Relaxed point defects in Al6MgSiAs8 (P-421m)

Each is one defect in a periodic cell, named by the atoms that it adds and removes. Nearby atoms may have rearranged, and its site needn't be the most stable one. Unless it was free, the lattice is the bulk crystal's, which may come from another functional.

One As vacancy (Al48As63Mg8Si8, charge +3), relaxed in r2SCAN:
127
Lattice="11.4433 0 0 0 11.4433 0 0 0 22.4739" pbc="T T T"
Al 5.754 5.67 0.006
Al 2.81 8.613 0.006
As 9.842 1.259 1.341
As 4.024 6.883 1.334
As 4.241 1.303 1.434
As 7.293 4.4 1.392
As 9.887 7.101 1.433
As 7.237 10.098 1.403
As 1.541 10.151 1.392
Mg 5.661 8.52 2.695
Mg 11.277 2.694 2.831
Mg 5.772 2.886 2.758
Si 8.576 5.731 2.843
Mg 0.026 8.632 2.758
Si 2.871 11.435 2.843
Si 8.556 11.414 2.858
Si 3.126 5.987 3.23
As 1.542 1.409 4.182
As 7.228 1.372 4.212
As 9.991 4.402 4.182
As 7.209 7.102 4.186
As 4.242 10.067 4.185
As 9.957 10.087 4.212
As 4.276 4.33 4.286
As 1.469 7.136 4.286
Al 0.004 0.033 5.608
Al 8.617 2.862 5.607
Al 8.58 8.598 5.616
Al 5.738 11.439 5.616
Al 2.854 2.86 5.696
Al 0.001 5.713 5.695
Al 5.796 5.762 5.69
Al 2.903 8.655 5.69
As 4.335 1.444 7.023
As 10.057 1.473 7.019
As 7.165 4.25 7.027
As 4.332 7.19 7.038
As 10.028 7.194 7.022
As 1.39 10.024 7.027
As 7.123 9.983 7.019
As 1.406 4.266 7.059
Al 2.869 0.009 8.424
Al 8.587 0.003 8.391
Al 2.872 5.732 8.428
Al 8.594 5.728 8.423
Al 5.736 2.855 8.471
Al 11.441 2.857 8.498
Al 5.734 8.594 8.493
Al 11.439 8.595 8.471
As 1.447 1.418 9.849
As 7.176 1.414 9.83
As 4.292 4.302 9.83
As 10.002 4.305 9.849
As 7.169 7.137 9.843
As 1.442 7.151 9.83
As 4.278 10.028 9.844
As 9.998 10.035 9.83
Al 5.728 0.004 11.243
Al 2.871 2.864 11.246
Al 0.004 5.729 11.245
Al 5.724 5.72 11.25
Al 2.86 8.583 11.25
Al 8.587 8.587 11.243
Al 11.442 11.441 11.249
Al 8.581 2.858 11.25
As 4.309 1.444 12.646
As 1.421 4.281 12.642
As 7.137 4.274 12.649
As 4.304 7.163 12.649
As 10.028 7.169 12.646
As 1.414 9.996 12.649
As 7.139 9.998 12.644
As 10.021 1.437 12.651
Al 2.86 5.72 14.011
Al 8.58 5.723 14.003
Al 2.863 11.439 14.003
Al 8.576 11.436 14.015
Al 0.002 2.861 14.069
Al 5.724 2.857 14.085
Al 5.723 8.582 14.08
Al 11.441 8.584 14.086
As 1.458 1.397 15.443
As 9.982 4.319 15.443
As 7.175 1.39 15.466
As 4.265 4.321 15.458
As 1.461 7.124 15.458
As 7.18 7.119 15.455
As 4.26 10.04 15.455
As 9.974 10.036 15.466
Al 11.439 0.005 16.831
Al 2.868 2.845 16.826
Al 8.59 2.854 16.829
Al 5.721 5.725 16.847
Al 11.429 5.728 16.828
Al 2.867 8.58 16.846
Al 8.566 8.577 16.856
Al 5.718 11.425 16.857
As 1.375 4.233 18.223
As 7.099 4.218 18.243
As 1.36 9.957 18.244
As 4.339 1.479 18.268
As 10.077 1.493 18.26
As 4.354 7.214 18.27
As 10.063 7.198 18.269
As 7.077 9.936 18.283
Si 0.019 2.879 19.547
Si 5.741 2.841 19.573
Si 5.71 8.57 19.632
Si 11.425 8.601 19.573
Mg 2.848 5.707 19.672
Mg 8.55 5.706 19.714
Mg 2.847 11.411 19.715
Mg 8.58 11.439 19.702
As 4.421 4.186 21.032
As 1.327 7.28 21.031
As 1.237 1.546 21.096
As 7.024 1.531 21.061
As 10.129 4.097 21.096
As 7.016 7.251 21.108
As 4.391 9.875 21.108
As 10.116 9.883 21.061
Al 3.166 2.451 22.114
Al 11.035 6.025 22.114
Al 8.531 2.827 22.464
Al 8.552 8.609 22.457
Al 5.748 11.412 22.456
Al 11.411 11.391 22.465

One As vacancy (Al48As63Mg8Si8, charge -3), loosely relaxed in r2SCAN:
127
Lattice="11.4433 0 0 0 11.4433 0 0 0 22.4739" pbc="T T T"
Al 11.438 0.023 0.001
Al 8.608 2.854 0.003
Al 5.641 5.678 0.034
Al 2.817 8.5 0.033
Al 8.572 8.562 0.046
Al 5.704 11.431 0.045
Al 2.563 3.082 0.262
Al 0.224 5.422 0.263
As 4.133 1.339 1.317
As 9.922 6.991 1.318
As 10.027 1.441 1.443
As 7.251 4.388 1.39
As 3.967 6.827 1.419
As 1.529 10.111 1.391
As 7.266 10.125 1.411
Mg 0.584 3.441 2.353
Mg 5.649 2.864 2.729
Mg 0.006 8.508 2.728
Mg 5.615 8.474 2.654
Si 2.872 0.03 2.79
Si 8.638 0.054 2.799
Si 2.52 5.377 2.797
Si 8.613 5.73 2.791
As 1.482 1.497 4.063
As 10.081 4.339 4.063
As 7.237 1.397 4.17
As 4.247 4.389 4.244
As 1.531 7.107 4.243
As 7.222 7.097 4.166
As 4.237 10.08 4.166
As 9.982 10.096 4.169
Al 5.744 0.004 5.545
Al 0.041 0.078 5.497
Al 8.662 2.901 5.498
Al 8.589 8.604 5.546
Al 2.904 2.864 5.557
Al 5.751 5.721 5.585
Al 0.004 5.764 5.555
Al 2.861 8.61 5.585
As 4.339 1.444 6.996
As 10.06 1.475 6.971
As 1.408 4.268 6.982
As 7.194 4.273 6.98
As 4.346 7.204 7.002
As 10.028 7.197 6.996
As 7.137 9.997 6.988
As 1.413 10.053 6.979
Al 8.601 0.017 8.338
Al 2.871 5.73 8.331
Al 2.875 0.017 8.371
Al 0.015 2.874 8.418
Al 5.756 2.869 8.395
Al 8.601 5.735 8.372
Al 0.011 8.614 8.395
Al 5.735 8.596 8.433
As 1.452 1.431 9.826
As 7.179 1.422 9.81
As 4.296 4.308 9.793
As 10.015 4.31 9.825
As 7.173 7.147 9.828
As 1.448 7.153 9.794
As 4.287 10.034 9.828
As 10.007 10.039 9.809
Al 0.006 0.006 11.225
Al 5.733 0.008 11.226
Al 2.875 2.875 11.218
Al 8.59 2.865 11.225
Al 0.014 5.734 11.22
Al 5.723 5.722 11.222
Al 2.862 8.582 11.221
Al 8.593 8.592 11.224
As 4.305 1.445 12.641
As 10.026 1.442 12.647
As 1.427 4.286 12.641
As 7.136 4.275 12.644
As 4.298 7.158 12.643
As 10.028 7.165 12.642
As 1.417 9.997 12.644
As 7.144 10.002 12.647
Al 8.583 0.001 14.037
Al 2.859 5.719 14.039
Al 8.581 5.72 14.026
Al 2.86 11.441 14.027
Al 0.003 2.863 14.095
Al 5.716 2.856 14.099
Al 5.718 8.577 14.092
Al 11.441 8.577 14.099
As 1.454 1.393 15.47
As 7.168 1.395 15.475
As 4.254 4.305 15.477
As 9.977 4.314 15.469
As 1.446 7.113 15.478
As 7.17 7.114 15.47
As 4.254 10.029 15.469
As 9.978 10.028 15.474
Al 2.848 2.847 16.911
Al 8.564 2.861 16.901
Al 5.713 5.706 16.903
Al 11.431 5.707 16.911
Al 2.846 8.573 16.903
Al 8.572 8.568 16.9
Al 0.001 11.423 16.901
Al 5.708 11.431 16.9
As 4.339 1.466 18.298
As 10.055 1.472 18.263
As 1.345 4.204 18.297
As 7.062 4.213 18.307
As 4.331 7.19 18.291
As 10.05 7.199 18.299
As 1.355 9.922 18.306
As 7.067 9.927 18.295
Si 11.404 2.822 19.681
Si 5.668 2.852 19.715
Si 11.436 8.529 19.713
Si 5.696 8.556 19.687
Mg 2.841 5.701 19.804
Mg 8.561 5.706 19.797
Mg 2.847 11.42 19.796
Mg 8.57 11.431 19.76
As 1.327 1.543 21.084
As 7.029 1.52 21.111
As 10.127 4.187 21.085
As 6.997 7.242 21.141
As 4.382 9.856 21.141
As 10.102 9.888 21.11
As 4.312 4.119 21.176
As 1.259 7.172 21.175

One As vacancy (Al48As63Mg8Si8, charge +1), relaxed in r2SCAN:
127
Lattice="11.4433 0 0 0 11.4433 0 0 0 22.4739" pbc="T T T"
Al 8.561 8.617 0.015
Al 5.758 11.421 0.015
Al 8.573 2.824 0.057
Al 5.681 5.723 0.054
Al 2.862 8.542 0.054
Al 11.408 11.434 0.057
As 7.266 4.407 1.388
As 4.013 6.874 1.425
As 1.546 10.125 1.389
As 7.299 10.158 1.432
As 4.234 1.297 1.452
As 10.021 1.438 1.471
As 9.881 7.093 1.451
Mg 0.384 3.242 2.604
Mg 5.655 8.515 2.678
Mg 5.74 2.902 2.806
Si 2.596 5.452 2.804
Mg 0.043 8.598 2.807
Si 8.639 0.057 2.867
Si 8.573 5.707 2.856
Si 2.846 11.432 2.856
As 1.488 1.43 4.143
As 10.014 4.345 4.142
As 7.229 1.372 4.217
As 4.185 4.342 4.212
As 1.484 7.042 4.211
As 7.197 7.092 4.18
As 4.233 10.058 4.181
As 9.956 10.09 4.216
Al 0.003 0.042 5.581
Al 2.876 2.842 5.624
Al 8.626 2.862 5.58
Al 5.695 5.722 5.586
Al 11.425 5.735 5.623
Al 2.863 8.555 5.585
Al 8.569 8.585 5.597
Al 5.727 11.427 5.6
As 4.327 1.433 7.012
As 10.049 1.465 7.015
As 1.393 4.253 7.012
As 7.137 4.265 6.969
As 4.32 7.18 7.011
As 10.017 7.186 7.012
As 1.407 9.996 6.968
As 7.12 9.977 7.011
Al 8.583 -0.001 8.375
Al 5.736 2.859 8.428
Al 2.856 5.714 8.374
Al 8.57 5.72 8.38
Al -0.001 8.596 8.428
Al 2.862 11.429 8.38
Al 0.003 2.862 8.463
Al 5.718 8.577 8.457
As 1.446 1.407 9.826
As 7.168 1.417 9.818
As 4.285 4.298 9.811
As 9.993 4.307 9.827
As 1.439 7.142 9.808
As 7.162 7.135 9.831
As 4.274 10.019 9.831
As 10 10.028 9.819
Al 5.722 0.001 11.228
Al 2.869 2.855 11.225
Al 8.582 2.858 11.232
Al 5.716 5.716 11.231
Al 11.441 5.728 11.226
Al 2.854 8.574 11.231
Al 8.584 8.582 11.229
Al -0.001 11.44 11.233
As 4.309 1.443 12.647
As 10.024 1.439 12.649
As 1.422 4.28 12.637
As 7.136 4.274 12.644
As 4.299 7.159 12.647
As 10.025 7.166 12.647
As 1.415 9.995 12.646
As 7.139 10 12.644
Al 2.858 5.719 14.02
Al 8.577 5.721 14.009
Al 2.862 11.438 14.008
Al 8.581 11.439 14.02
Al 0.003 2.862 14.077
Al 5.726 2.858 14.089
Al 5.721 8.579 14.082
Al 11.442 8.583 14.088
As 1.463 1.398 15.46
As 7.18 1.394 15.476
As 4.266 4.319 15.472
As 9.982 4.323 15.46
As 1.462 7.128 15.474
As 7.18 7.12 15.467
As 4.261 10.039 15.464
As 9.98 10.039 15.477
Al 0.002 0.004 16.863
Al 2.874 2.845 16.86
Al 8.586 2.862 16.861
Al 5.722 5.725 16.874
Al 11.431 5.733 16.86
Al 2.869 8.583 16.876
Al 8.571 8.58 16.875
Al 5.72 11.429 16.874
As 1.374 4.233 18.249
As 4.353 1.477 18.294
As 10.082 1.5 18.28
As 7.095 4.225 18.284
As 4.361 7.219 18.295
As 10.063 7.212 18.294
As 7.083 9.942 18.295
As 1.364 9.954 18.283
Si 5.74 2.84 19.633
Si 0.021 2.879 19.601
Si 11.423 8.601 19.635
Mg 8.583 0 19.729
Mg 2.853 5.712 19.71
Si 5.721 8.582 19.67
Mg 8.551 5.733 19.759
Mg 2.872 11.41 19.76
As 1.269 1.537 21.106
As 7.047 1.532 21.102
As 10.121 4.127 21.105
As 4.413 4.19 21.07
As 1.331 7.273 21.068
As 7.015 7.261 21.142
As 4.402 9.875 21.143
As 10.115 9.908 21.102
Al 3.093 2.56 22.249
Al 11.14 5.956 22.244

One As vacancy (Al48As63Mg8Si8, charge -1), loosely relaxed in r2SCAN:
127
Lattice="11.4433 0 0 0 11.4433 0 0 0 22.4739" pbc="T T T"
Al 11.42 0.005 0.02
Al 5.649 0.061 0.045
Al 8.589 2.836 0.021
Al 8.644 8.508 0.045
Al 5.636 5.692 0.07
Al 2.832 8.495 0.071
As 3.993 1.483 1.307
As 10.067 6.853 1.307
As 7.257 4.385 1.395
As 1.527 10.118 1.395
As 7.299 10.158 1.383
As 10.05 1.466 1.454
As 3.98 6.839 1.481
Mg 0.531 3.39 2.542
Mg 5.65 2.871 2.733
Mg 0.013 8.509 2.732
Mg 5.658 8.517 2.653
Si 2.838 0.062 2.799
Si 8.65 0.064 2.812
Si 8.645 5.697 2.798
Si 2.598 5.458 2.997
As 1.481 1.48 4.127
As 10.063 4.34 4.126
As 7.257 7.105 4.134
As 4.246 10.116 4.134
As 7.231 1.397 4.164
As 9.982 10.089 4.165
As 4.275 4.362 4.299
As 1.502 7.133 4.299
Al 0.019 0.058 5.535
Al 8.642 2.879 5.536
Al 5.746 0.012 5.56
Al 2.903 2.852 5.619
Al 5.782 5.751 5.591
Al 11.435 5.76 5.62
Al 2.891 8.642 5.591
Al 8.595 8.605 5.56
As 4.348 1.438 7.019
As 10.05 1.466 6.988
As 1.409 4.267 7.008
As 7.187 4.279 6.985
As 4.356 7.216 6.992
As 10.022 7.207 7.018
As 1.42 10.048 6.985
As 7.135 9.995 6.986
Al 2.88 5.741 8.343
Al 2.876 0.013 8.391
Al 8.593 0.009 8.357
Al 0.007 2.868 8.437
Al 5.756 2.875 8.417
Al 8.597 5.735 8.39
Al 0.015 8.615 8.415
Al 5.74 8.6 8.446
As 1.447 1.428 9.829
As 7.178 1.423 9.817
As 4.293 4.316 9.799
As 10.01 4.308 9.831
As 7.171 7.147 9.834
As 1.455 7.154 9.8
As 4.287 10.03 9.834
As 10.008 10.039 9.816
Al 0.005 0.005 11.233
Al 5.73 0.01 11.231
Al 2.87 2.876 11.22
Al 8.587 2.864 11.234
Al 0.016 5.73 11.222
Al 5.721 5.726 11.23
Al 2.866 8.581 11.231
Al 8.594 8.59 11.23
As 4.3 1.448 12.64
As 1.422 4.281 12.649
As 7.134 4.277 12.646
As 10.031 7.16 12.64
As 1.417 9.994 12.646
As 7.141 10.001 12.647
As 10.024 1.441 12.651
As 4.299 7.158 12.653
Al 2.859 5.717 14.037
Al 8.581 5.72 14.018
Al 2.861 11.44 14.018
Al 8.581 11.44 14.029
Al 5.711 2.859 14.092
Al 11.441 2.856 14.099
Al 0 8.57 14.092
Al 5.72 8.58 14.094
As 1.452 1.38 15.472
As 7.157 1.389 15.465
As 4.255 4.311 15.484
As 9.966 4.311 15.472
As 1.452 7.113 15.484
As 7.178 7.114 15.47
As 4.255 10.037 15.471
As 9.973 10.017 15.465
Al 2.849 2.84 16.889
Al 8.542 2.853 16.877
Al 5.72 5.716 16.893
Al 11.425 5.707 16.89
Al 2.856 8.578 16.893
Al 8.571 8.571 16.896
Al 5.712 11.429 16.896
Al 11.436 11.401 16.877
As 10.016 1.433 18.225
As 4.337 1.468 18.299
As 1.333 4.191 18.273
As 7.058 4.214 18.311
As 4.369 7.229 18.286
As 10.053 7.197 18.299
As 1.356 9.917 18.31
As 7.071 9.93 18.307
Si 11.37 2.786 19.582
Si 5.673 2.848 19.691
Mg 2.86 5.719 19.695
Si 11.434 8.533 19.69
Si 5.716 8.575 19.713
Mg 8.539 5.731 19.776
Mg 2.872 11.398 19.777
Mg 8.56 11.419 19.771
As 1.257 1.496 21.012
As 10.079 4.116 21.012
As 7.015 1.527 21.111
As 4.328 4.184 21.117
As 1.325 7.187 21.117
As 10.111 9.873 21.11
As 7.001 7.234 21.175
As 4.375 9.861 21.176
Al 2.446 3.132 22.4
Al 0.272 5.305 22.4

One As vacancy (Al48As63Mg8Si8, charge +2, atomic moments summing to 0.4 μB), loosely relaxed in r2SCAN:
127
Lattice="11.4433 0 0 0 11.4433 0 0 0 22.4739" pbc="T T T"
Al 8.542 2.827 0.022
Al 5.713 5.7 0.026
Al 2.84 8.572 0.027
Al 8.552 8.614 -0.002
Al 5.753 11.411 -0.002
Al 11.41 11.401 0.022
As 4.238 1.294 1.444
As 9.917 1.334 1.394
As 7.272 4.404 1.391
As 4.059 6.918 1.38
As 9.877 7.098 1.444
As 1.543 10.132 1.391
As 7.269 10.129 1.42
Mg 0.049 2.908 2.718
Mg 5.67 8.53 2.701
Mg 5.754 2.889 2.787
Si 8.565 5.721 2.85
Mg 0.03 8.613 2.787
Si 2.862 11.424 2.849
Si 8.594 0.012 2.866
Si 2.851 5.71 3.006
As 1.526 1.408 4.173
As 7.231 1.372 4.219
As 9.992 4.384 4.172
As 7.203 7.101 4.191
As 4.24 10.063 4.191
As 9.955 10.092 4.218
As 4.25 4.327 4.27
As 1.468 7.11 4.27
Al 0.003 0.037 5.597
Al 8.62 2.862 5.597
Al 5.746 5.745 5.64
Al 2.886 8.605 5.641
Al 8.578 8.593 5.611
Al 5.733 11.437 5.612
Al 2.875 2.85 5.662
Al 11.434 5.734 5.661
As 4.334 1.437 7.027
As 10.053 1.469 7.018
As 1.4 4.26 7.032
As 7.152 4.262 7.001
As 4.328 7.186 7.027
As 10.021 7.193 7.026
As 1.402 10.012 7.001
As 7.122 9.981 7.016
Al 8.586 0.002 8.383
Al 2.865 5.723 8.398
Al 8.583 5.725 8.405
Al 2.865 11.442 8.405
Al 0.002 2.862 8.478
Al 5.74 2.859 8.451
Al 0 8.599 8.451
Al 5.728 8.587 8.475
As 1.448 1.416 9.838
As 7.175 1.417 9.826
As 4.289 4.302 9.819
As 10 4.307 9.838
As 1.443 7.147 9.819
As 7.166 7.138 9.839
As 4.278 10.026 9.839
As 10.001 10.035 9.826
Al 0.001 0 11.241
Al 5.727 0.004 11.236
Al 2.872 2.861 11.235
Al 8.584 2.86 11.241
Al 0.002 5.731 11.235
Al 5.72 5.719 11.239
Al 2.86 8.579 11.239
Al 8.588 8.587 11.235
As 4.31 1.444 12.646
As 10.024 1.44 12.648
As 1.423 4.282 12.638
As 7.138 4.276 12.646
As 4.303 7.162 12.647
As 10.028 7.169 12.647
As 1.417 9.997 12.646
As 7.141 10 12.642
Al 2.861 5.72 14.014
Al 8.58 5.723 14.006
Al 2.864 11.439 14.006
Al 8.58 11.439 14.016
Al 0.004 2.863 14.072
Al 5.726 2.859 14.086
Al -0.001 8.586 14.086
Al 5.723 8.582 14.079
As 1.461 1.398 15.45
As 7.179 1.393 15.468
As 4.267 4.322 15.462
As 9.983 4.321 15.45
As 1.461 7.125 15.462
As 7.179 7.12 15.458
As 4.261 10.038 15.459
As 9.977 10.037 15.469
Al 11.442 0.003 16.845
Al 2.873 2.845 16.841
Al 8.588 2.858 16.844
Al 11.43 5.732 16.843
Al 5.721 5.726 16.86
Al 2.866 8.58 16.86
Al 8.569 8.578 16.864
Al 5.719 11.429 16.863
As 1.374 4.232 18.232
As 4.346 1.478 18.279
As 10.08 1.496 18.268
As 7.095 4.219 18.261
As 4.358 7.218 18.281
As 10.061 7.205 18.279
As 7.08 9.939 18.283
As 1.361 9.954 18.261
Si 5.741 2.838 19.603
Si 0.02 2.879 19.573
Si 5.718 8.576 19.649
Si 11.422 8.6 19.602
Mg 2.849 5.708 19.688
Mg 8.547 5.72 19.732
Mg 2.862 11.405 19.733
Mg 8.581 11.44 19.714
As 4.416 4.186 21.046
As 1.327 7.276 21.046
As 1.251 1.535 21.098
As 7.034 1.527 21.08
As 10.12 4.111 21.098
As 7.015 7.256 21.122
As 4.397 9.873 21.122
As 10.111 9.893 21.079
Al 3.145 2.484 22.163
Al 11.069 6.005 22.164

One As vacancy (Al48As63Mg8Si8, charge -2, atomic moments summing to 0.3 μB), loosely relaxed in r2SCAN:
127
Lattice="11.4433 0 0 0 11.4433 0 0 0 22.4739" pbc="T T T"
Al 11.424 0.013 0.01
Al 8.597 2.841 0.011
Al 5.677 0.021 0.053
Al 2.483 3.071 0.088
Al 0.212 5.344 0.087
Al 5.633 5.681 0.056
Al 2.822 8.492 0.056
Al 8.604 8.536 0.053
As 4.068 1.406 1.309
As 9.989 6.927 1.309
As 10.044 1.461 1.449
As 7.257 4.388 1.392
As 1.529 10.118 1.391
As 7.286 10.146 1.397
As 3.984 6.843 1.464
Mg 0.605 3.464 2.418
Mg 5.656 2.864 2.724
Mg 0.006 8.515 2.723
Mg 5.647 8.506 2.655
Si 2.855 0.051 2.795
Si 8.649 0.065 2.801
Si 8.634 5.714 2.794
Si 2.59 5.449 2.948
As 1.476 1.503 4.083
As 10.087 4.336 4.083
As 7.246 7.104 4.149
As 4.245 10.105 4.149
As 7.239 1.4 4.167
As 9.984 10.096 4.166
As 4.277 4.372 4.281
As 1.513 7.136 4.281
Al 0.033 0.077 5.51
Al 8.661 2.893 5.51
Al 5.748 0.014 5.552
Al 2.901 2.856 5.586
Al 5.777 5.744 5.591
Al 11.441 5.76 5.587
Al 2.885 8.636 5.591
Al 8.597 8.608 5.552
As 4.344 1.444 7.006
As 10.057 1.472 6.977
As 1.411 4.269 6.995
As 7.196 4.276 6.979
As 4.352 7.211 6.998
As 10.028 7.203 7.005
As 7.138 9.998 6.985
As 1.417 10.056 6.978
Al 8.599 0.014 8.345
Al 2.876 5.736 8.339
Al 2.877 0.016 8.38
Al 0.012 2.872 8.426
Al 5.759 2.874 8.403
Al 8.6 5.737 8.38
Al 0.015 8.618 8.402
Al 5.74 8.599 8.438
As 1.45 1.429 9.825
As 7.179 1.422 9.812
As 4.296 4.311 9.794
As 10.013 4.31 9.826
As 7.172 7.148 9.83
As 1.45 7.155 9.795
As 4.288 10.032 9.829
As 10.008 10.039 9.811
Al 0.006 0.005 11.229
Al 5.731 0.009 11.228
Al 2.872 2.875 11.219
Al 8.589 2.865 11.228
Al 0.015 5.73 11.22
Al 5.722 5.724 11.225
Al 2.865 8.581 11.225
Al 8.594 8.592 11.227
As 4.301 1.446 12.64
As 10.024 1.441 12.648
As 1.422 4.281 12.646
As 7.134 4.275 12.644
As 4.3 7.159 12.648
As 10.029 7.161 12.64
As 1.416 9.993 12.644
As 7.141 10 12.647
Al 2.858 5.717 14.036
Al 8.58 5.719 14.023
Al 2.859 11.44 14.022
Al 8.581 11.44 14.033
Al 5.713 2.857 14.096
Al 11.44 2.856 14.099
Al 5.718 8.578 14.096
Al 11.441 8.572 14.096
As 1.451 1.383 15.474
As 7.161 1.389 15.47
As 4.251 4.307 15.48
As 9.967 4.31 15.473
As 1.448 7.111 15.479
As 7.173 7.112 15.473
As 4.252 10.033 15.472
As 9.973 10.02 15.47
Al 2.846 2.841 16.9
Al 8.547 2.854 16.892
Al 5.712 5.709 16.899
Al 11.426 5.706 16.9
Al 2.85 8.571 16.899
Al 8.57 8.569 16.901
Al 5.709 11.429 16.901
Al 11.438 11.406 16.893
As 10.032 1.449 18.243
As 4.336 1.467 18.3
As 1.337 4.196 18.283
As 7.051 4.212 18.312
As 4.347 7.207 18.292
As 10.05 7.195 18.3
As 1.353 9.911 18.312
As 7.069 9.928 18.306
Si 11.384 2.801 19.626
Si 5.665 2.849 19.709
Si 11.433 8.524 19.708
Si 5.704 8.564 19.703
Mg 2.847 5.706 19.75
Mg 8.54 5.722 19.782
Mg 2.863 11.399 19.782
Mg 8.564 11.423 19.771
As 1.286 1.504 21.032
As 10.088 4.146 21.032
As 7.017 1.521 21.113
As 10.105 9.876 21.113
As 4.307 4.147 21.153
As 1.288 7.168 21.153
As 6.994 7.236 21.163
As 4.377 9.853 21.164

One Mg vacancy (Al48As64Mg7Si8, charge -2), relaxed in r2SCAN:
127
Lattice="11.4433 0 0 0 11.4433 0 0 0 22.4739" pbc="T T T"
Al 5.718 0.009 0.025
Al 5.725 5.711 0.025
Al 2.85 8.587 0.027
Al 8.593 8.577 0.027
Al 11.39 0.065 0.093
Al 8.647 2.809 0.093
Al 2.796 2.912 0.094
Al 0.053 5.655 0.093
As 4.163 1.32 1.395
As 7.281 4.402 1.395
As 4.176 7.037 1.392
As 9.903 7.021 1.396
As 1.54 10.143 1.396
As 7.267 10.127 1.392
As 10.044 1.462 1.575
As 1.4 4.259 1.575
Mg 5.722 2.86 2.741
Mg 0 8.582 2.741
Mg 5.722 8.582 2.742
Si 8.626 0.043 2.783
Si 2.818 5.678 2.783
Si 2.807 0.055 2.875
Si 8.637 5.665 2.875
As 1.347 1.513 4.018
As 10.097 4.206 4.017
As 7.232 1.361 4.194
As 4.212 4.36 4.194
As 1.5 7.071 4.194
As 7.227 7.077 4.188
As 4.217 10.087 4.188
As 9.944 10.092 4.194
Al 0.047 0.064 5.509
Al 2.797 2.813 5.509
Al 8.647 2.907 5.509
Al 11.397 5.656 5.509
Al 5.721 0.004 5.575
Al 5.723 5.716 5.576
Al 2.856 8.582 5.575
Al 8.589 8.581 5.575
As 4.301 1.465 6.976
As 10.044 1.461 6.974
As 1.4 4.259 6.973
As 7.143 4.254 6.976
As 4.318 7.178 6.998
As 10.05 7.161 6.976
As 1.395 10.003 6.976
As 7.126 9.986 6.998
Al 2.859 0.001 8.348
Al 8.594 0.01 8.344
Al 2.85 5.709 8.344
Al 8.585 5.719 8.347
Al 0 2.86 8.41
Al 5.722 2.86 8.404
Al 0.001 8.582 8.404
Al 5.722 8.582 8.43
As 1.443 1.418 9.812
As 7.164 1.417 9.806
As 4.28 4.303 9.806
As 10.001 4.303 9.812
As 1.442 7.139 9.807
As 7.169 7.135 9.815
As 4.276 10.028 9.815
As 10.002 10.025 9.807
Al 5.723 0.002 11.218
Al 2.863 2.86 11.215
Al 8.581 2.861 11.215
Al 0 5.722 11.217
Al 5.721 5.719 11.218
Al 2.858 8.581 11.217
Al 8.586 8.583 11.217
Al 0.001 11.442 11.217
As 4.306 1.445 12.64
As 10.026 1.443 12.638
As 1.418 4.277 12.638
As 7.138 4.276 12.64
As 4.304 7.165 12.639
As 10.028 7.166 12.64
As 1.416 9.998 12.64
As 7.14 9.999 12.639
Al 2.86 0 14.016
Al 8.583 0 14.017
Al 2.861 5.721 14.017
Al 8.583 5.721 14.016
Al 0 2.86 14.089
Al 5.722 2.861 14.09
Al 0 8.582 14.091
Al 5.722 8.582 14.089
As 1.462 1.399 15.467
As 7.182 1.4 15.467
As 4.261 4.321 15.468
As 9.982 4.322 15.467
As 1.46 7.121 15.468
As 7.183 7.121 15.467
As 4.26 10.043 15.467
As 9.983 10.043 15.468
Al -0.001 0 16.89
Al 5.719 0.003 16.888
Al 2.861 2.861 16.89
Al 8.583 2.86 16.89
Al 0.001 5.721 16.89
Al 5.724 5.718 16.888
Al 2.857 8.584 16.889
Al 8.586 8.58 16.889
As 4.355 1.494 18.293
As 10.079 1.496 18.289
As 1.365 4.225 18.289
As 7.089 4.226 18.293
As 4.353 7.213 18.285
As 10.078 7.216 18.293
As 1.366 9.949 18.293
As 7.09 9.951 18.285
Si 0 2.86 19.686
Si 5.721 2.86 19.687
Si 0 8.582 19.689
Si 5.722 8.582 19.666
Mg 2.849 0.012 19.773
Mg 8.584 0.001 19.769
Mg 2.859 5.72 19.769
Mg 8.595 5.709 19.773
As 1.314 1.546 21.124
As 7.056 1.552 21.123
As 4.387 4.169 21.123
As 10.13 4.174 21.124
As 1.309 7.248 21.124
As 7.041 7.263 21.101
As 4.402 9.901 21.101
As 10.134 9.916 21.124
